Relaxed structures: amorphous Co48Fe30Nb11P11

A learned potential made each cell by melting and quenching, and DFT then relaxed it at 0 K.

A cell of the glass, with its volume free (Co48Fe30Nb11P11), relaxed in r2SCAN:
100
Lattice="10.6329 0 0 0 10.6329 0 0 0 10.6329" pbc="T T T"
Co 9.24 0.813 0.046
Fe 9.229 6.287 0.013
Co 2.67 10.575 0.095
Co 4.263 6.739 0.194
Co 6.741 7.116 0.173
Nb 8.67 8.945 0.18
Fe 4.827 9.054 0.33
Co 9.831 3.886 0.393
Fe 2.378 8.236 0.426
Co 5.668 4.834 0.495
Nb 6.731 0.566 0.642
Co 7.462 3.06 0.676
Co 1.762 3.77 0.784
Co 0.111 7.78 0.944
Fe 4.894 2.694 0.982
Fe 7.766 5.347 1.57
Fe 4.54 0.454 1.783
Co 2.361 1.619 1.867
P 8.729 1.716 1.943
Co 6.491 8.885 1.89
Nb 0.253 10.386 2.035
Nb 3.149 5.662 2.108
Fe 0.19 2.606 2.244
Co 8.423 7.513 2.218
P 2.611 9.884 2.226
Nb 0.157 5.49 2.256
Co 5.622 6.67 2.286
Co 8.353 10.278 2.536
Co 1.821 7.675 2.766
Co 4.217 8.608 2.789
Fe 8.672 3.739 2.948
Fe 6.592 1.962 3.022
Fe 5.925 4.267 2.958
Co 4.141 2.693 3.18
P 10.293 8.051 3.176
Co 1.946 3.595 3.274
Fe 6.001 10.341 3.631
P 7.218 6.102 3.753
Co 3.539 0.561 3.898
Co 1.136 1.363 4.13
Co 9.351 6.083 4.169
P 3.827 4.644 4.29
Nb 9.17 1.524 4.42
Fe 8.103 8.827 4.406
Co 5.896 7.953 4.452
Fe 2.027 9.375 4.498
Fe 3.603 7.115 4.571
Co 10.248 9.824 4.565
Fe 10.574 3.733 4.708
Fe 1.566 5.551 4.713
Fe 5.292 1.825 5.101
Fe 7.801 4.108 5.165
Co 0.639 7.606 5.16
Fe 5.615 5.535 5.389
Fe 2.711 3.005 5.51
P 7.004 0.342 5.556
P 2.471 0.625 5.852
Fe 7.515 6.793 5.931
Nb 4.525 9.691 5.85
Fe 9.647 5.614 6.403
Co 9.427 8.146 6.446
Co 9.029 0.244 6.536
Fe 3.369 5.442 6.493
Co 0.806 1.892 6.636
Co 2.729 7.916 6.571
Co 7.279 2.287 6.73
Co 5.191 3.573 6.707
Co 7.089 9.081 6.726
Co 9.482 3.08 6.923
Co 1.038 4.277 6.883
Co 5.136 7.415 6.901
Nb 0.802 9.716 7.003
Fe 1.028 6.54 7.341
Fe 3.754 1.713 7.418
Co 5.74 0.51 7.475
Co 7.502 4.577 7.483
Co 3.007 3.902 8.21
Fe 5.386 5.393 8.34
Nb 7.801 7.083 8.398
Fe 8.994 9.597 8.444
Co 10.157 1.094 8.475
Co 3.789 9.296 8.472
Co 1.944 0.825 8.634
Co 9.747 5.03 8.671
Fe 3.279 6.584 8.704
P 1.765 8.278 8.82
Co 7.621 0.831 8.858
Co 10.22 7.666 8.949
Co 0.663 3.202 8.988
Nb 5.845 2.872 9.064
Co 8.67 2.882 9.111
P 5.307 7.636 9.088
Fe 6.448 9.462 9.068
Fe 4.652 0.623 9.606
P 7.527 4.837 9.796
Co 0.46 9.829 9.924
Co 3.112 2.337 10.06
Nb 1.206 5.811 10.061
P 3.64 4.572 10.287
Co 0.822 1.566 10.616

A cell of the glass, with its volume free (Co48Fe30Nb11P11), relaxed in r2SCAN:
100
Lattice="10.6344 0 0 0 10.6344 0 0 0 10.6344" pbc="T T T"
Co 8.788 5.328 0.259
Fe 3.339 8.524 0.274
Co 0.964 1.13 0.624
P 2.762 2.495 0.58
Nb 0.026 3.598 0.673
P 0.987 5.948 0.703
Co 9.895 9.931 0.667
P 7.825 8.848 0.89
P 4.591 10.131 1.218
Fe 6.244 5.169 1.417
Fe 3.208 6.335 1.438
Co 1.258 7.995 1.638
Co 6.66 10.537 1.647
Fe 8.771 1.441 1.677
Co 6.637 2.599 1.847
Nb 5.498 7.876 1.855
Co 2.446 10.169 1.927
Co 8.051 6.894 1.997
Co 4.464 1.567 2.066
Fe 3.932 3.918 2.128
Co 10.165 5.968 2.316
Fe 8.357 4.262 2.427
Fe 9.826 8.571 2.639
Co 2.147 2.232 2.71
Fe 0.224 0.356 2.807
Co 10.376 2.751 2.842
Fe 1.632 4.926 2.984
Co 3.157 8.026 3.167
Co 4.402 5.842 3.389
Co 4.676 10.027 3.456
Fe 6.514 1.046 3.705
P 8.8 0.213 3.812
Fe 6.651 6.188 3.764
Nb 7.305 8.862 3.769
P 2.446 0.389 3.935
Nb 5.763 3.612 3.919
Co 1.282 9.173 3.986
Fe 8.447 2.517 4.156
P 8.957 6.805 4.159
Co 0.652 6.901 4.309
Co 10.08 4.589 4.411
Co 3.208 3.928 4.585
Fe 5.135 7.819 4.813
Fe 4.064 1.545 4.87
Nb 0.938 2.447 4.964
Co 2.963 6.562 5.027
Co 7.796 4.71 5.082
P 1.421 4.985 5.397
Nb 9.795 9.087 5.465
Fe 3.523 9.346 5.588
Fe 5.78 10.484 5.598
Fe 5.225 5.484 5.906
Co 8.362 0.846 5.981
Co 1.803 0.287 6.09
Fe 6.527 2.257 6.074
Co 7.246 6.979 6.166
Co 1.523 8.299 6.213
Co 9.037 3.185 6.334
P 4.459 3.279 6.346
Co 7.522 9.234 6.343
Nb 9.732 6.192 6.56
Co 2.45 2.56 6.885
Co 0.432 4.06 7.071
Co 3.764 7.211 7.062
Co 1.591 6.276 7.183
Co 10.516 1.638 7.292
Co 7.382 4.59 7.33
Co 5.351 8.928 7.363
Nb 4.158 0.726 7.569
P 0.617 9.86 7.56
Co 6.652 0.234 7.943
Fe 9.16 10.389 8
Nb 3.388 4.826 8.12
Co 5.958 6.386 8.085
Co 7.967 2.036 8.248
Fe 2.777 9.129 8.233
Fe 5.759 3.082 8.288
Co 10.586 7.912 8.314
Co 1.699 0.805 8.619
Nb 7.759 8.483 8.647
Co 8.55 6.198 8.715
Co 9.301 3.845 8.75
Fe 1.148 3.032 9.015
Fe 0.318 5.499 9.086
P 4.574 7.837 9.098
Co 3.476 2.499 9.174
Fe 2.162 7.037 9.503
Co 6.791 4.842 9.621
Fe 9.888 1.513 9.737
Co 5.746 9.424 10.04
Co 1.195 9.457 10.123
Fe 7.997 0.176 10.152
Fe 3.229 0.279 10.247
Nb 5.724 1.332 10.23
Co 4.665 6.037 10.31
Co 2.497 4.576 10.508
Co 6.958 7.019 10.478
Fe 7.886 3.055 10.597
Fe 4.934 3.712 10.6
Fe 9.921 7.53 10.629

A cell of the glass, with its volume free (Co48Fe30Nb11P11), relaxed in r2SCAN:
100
Lattice="10.6429 0 0 0 10.6429 0 0 0 10.6429" pbc="T T T"
Fe 9.848 7.764 0.088
Co 4.215 7.761 0.309
P 1.511 5.155 0.526
Co 0.712 9.629 0.642
Co 5.281 5.561 0.795
Nb 7.129 7.378 0.768
Fe 8.09 2.192 0.851
Co 5.748 2.881 0.995
Co 0.55 3.316 1.007
Fe 7.539 4.663 1.056
Co 1.558 7.232 1.09
Co 1.837 1.135 1.31
Nb 3.184 3.362 1.349
Co 9.83 5.719 1.252
Co 4.419 0.887 1.54
Fe 5.838 9.528 1.475
Nb 9.026 9.901 1.565
Nb 2.921 9.325 1.878
Fe 3.306 5.96 2.08
Fe 9.829 1.554 2.328
Co 7.051 0.89 2.531
P 8.901 7.54 2.561
Co 4.959 7.589 2.587
Fe 9.418 3.963 2.759
Co 5.141 4.459 2.757
Co 1.149 5.129 2.84
Fe 0.354 8.244 2.758
P 0.762 10.623 2.822
Co 1.124 2.677 3.139
Fe 7.202 3.191 3.17
Nb 7.081 5.927 3.334
Co 7.221 8.788 3.293
Fe 4.979 2.17 3.37
Co 2.92 0.998 3.529
Co 2.378 7.356 3.683
Co 5.433 10.423 3.799
Fe 3.021 3.743 4.046
Co 9.83 6.104 4.016
Co 3.62 9.33 4.342
Co 9.1 2.103 4.4
Co 4.259 5.879 4.479
Nb 9.513 10.182 4.514
Co 1.449 9.665 4.691
Co 0.011 4.067 4.83
Fe 5.501 7.961 4.801
Co 0.308 7.704 5.203
Nb 6.847 1.475 5.254
Fe 5.532 3.806 5.283
Fe 1.738 5.679 5.27
Nb 1.133 1.751 5.408
Co 8.09 4.463 5.404
Fe 8.179 7.341 5.395
Co 7.288 9.635 5.478
Fe 4.045 1.507 5.598
P 6.229 5.972 5.682
Co 3.19 7.683 5.994
Co 5.07 9.858 6.218
P 2.886 3.639 6.342
P 9.48 2.868 6.409
Fe 9.923 6.01 6.638
Fe 2.819 10.287 6.598
Co 8.984 0.777 6.706
Co 9.222 8.833 6.836
Co 0.527 10.631 6.935
Fe 0.782 4.038 7.191
Fe 6.08 7.762 7.176
Fe 1.2 8.509 7.199
Co 7.267 2.764 7.27
Fe 4.287 5.581 7.299
Co 4.691 2.992 7.44
Fe 6.958 5.267 7.683
Fe 1.959 6.21 7.698
Fe 2.494 1.764 7.755
Nb 7.048 10.432 7.904
Co 9.158 4.227 8.064
Co 0.086 1.974 8.284
Co 4.505 0.21 8.354
P 10.217 7.431 8.444
Nb 3.685 8.32 8.375
Fe 7.931 7.848 8.665
P 6 2.004 8.873
Fe 2.449 3.928 8.907
Co 8.479 1.745 9.107
Nb 9.915 9.999 9.058
Co 5.68 6.459 9.278
Fe 1.963 10.479 9.315
Co 0.313 5.584 9.38
Co 7.168 3.801 9.576
Fe 4.837 4.17 9.556
Co 1.469 8.063 9.588
Co 5.795 8.897 9.55
Co 8.495 5.833 9.693
Co 3.901 1.913 9.933
Co 3.133 5.991 9.884
P 1.633 2.09 10.003
P 7.731 9.591 10.213
Co 9.486 3.649 10.292
P 4.152 10.122 10.42
Fe 6.302 0.668 10.582
Co 10.344 1.231 10.634

A cell of the glass, with its volume free (Co48Fe30Nb11P11), relaxed in r2SCAN:
100
Lattice="10.623 0 0 0 10.623 0 0 0 10.623" pbc="T T T"
Co 3.331 9.132 0.013
Co 3.496 2.641 0.189
Co 0.977 5.882 0.268
Co 5.134 0.56 0.54
P 9.657 6.731 0.508
Fe 0.945 8.314 0.504
Fe 7.429 5.445 0.682
Co 1.153 10.618 0.667
Nb 9.757 1.676 0.889
Co 9.921 4.235 0.933
P 7.245 1.443 1.169
P 6.113 7.703 1.325
Co 7.221 9.781 1.276
Fe 5.15 5.622 1.536
Co 5.528 2.827 1.563
Nb 3.049 6.966 1.59
Fe 1.39 2.721 1.69
Co 8.278 7.661 1.812
Co 7.865 3.505 1.965
Co 4.759 9.315 2.014
Nb 3.274 1.056 2.216
Co 3.471 3.921 2.228
Nb 9.777 9.627 2.342
Fe 0.305 7.364 2.6
Fe 2.209 9.171 2.605
Co 5.929 0.725 2.813
Co 0.65 0.864 2.969
Nb 1.239 5.046 2.986
Fe 9.209 5.516 2.957
Co 8.429 1.016 3.07
Co 10.025 2.972 3.197
P 5.908 4.366 3.165
Fe 6.89 6.373 3.322
Fe 6.881 9.206 3.654
Fe 4.583 7.938 3.917
Fe 3.863 5.415 4.006
Fe 2.115 3.06 4.242
Co 8.869 7.929 4.197
Fe 7.915 3.888 4.294
Co 2.26 7.39 4.344
Fe 4.423 10.433 4.326
P 2.152 0.099 4.376
Nb 4.86 2.575 4.369
Co 0.482 9.25 4.497
Co 0.15 6.558 4.83
P 9.011 10.26 4.762
Co 6.752 0.556 5.045
Fe 0.452 1.549 5.202
Fe 10.287 4.077 5.241
Co 8.8 1.94 5.329
Co 8.578 5.926 5.391
Co 6.635 7.488 5.392
Fe 1.978 5.312 5.681
Co 2.929 1.436 5.927
Nb 6.02 5.177 5.854
P 6.829 2.652 5.965
Co 2.784 9.205 5.988
Co 4.106 6.948 6.057
Co 3.777 4.013 6.18
Co 5.2 9.328 6.165
Co 7.711 9.317 6.282
Nb 10.1 8.2 6.543
Fe 5.113 1.204 6.72
Co 9.909 0.048 6.783
Co 1.385 3.315 6.83
Fe 1.826 7.241 7.139
Fe 8.301 4.158 7.193
Co 10.346 5.494 7.165
P 1.287 0.982 7.361
Fe 9.908 2.438 7.38
Co 7.696 1.267 7.543
Co 8.232 6.832 7.529
Co 5.873 3.452 7.782
Fe 6.084 7.706 7.801
Co 3.398 0.156 8.049
P 6.239 10.206 8.042
Fe 4.195 5.696 8.118
Fe 3.831 8.409 8.147
Nb 3.45 2.88 8.343
Fe 1.644 5.18 8.44
Fe 8.543 9.272 8.421
Fe 6.684 5.485 8.736
Nb 1.196 9.51 8.791
Co 10.437 7.362 9.021
Fe 9.795 0.736 9.128
Co 5.457 1.502 9.166
Co 10.393 3.739 9.157
Co 1.351 1.747 9.401
Co 8.97 5.448 9.379
Co 2.479 7.16 9.542
Nb 7.789 2.984 9.694
Co 7.554 0.356 9.879
Co 5.765 9.149 9.927
Fe 7.668 7.614 9.963
Fe 5.333 4.061 10.121
Co 5.054 6.827 10.076
P 3.052 0.616 10.211
P 1.546 3.767 10.427
Co 3.298 5.074 10.411
Co 9.47 9.357 10.529
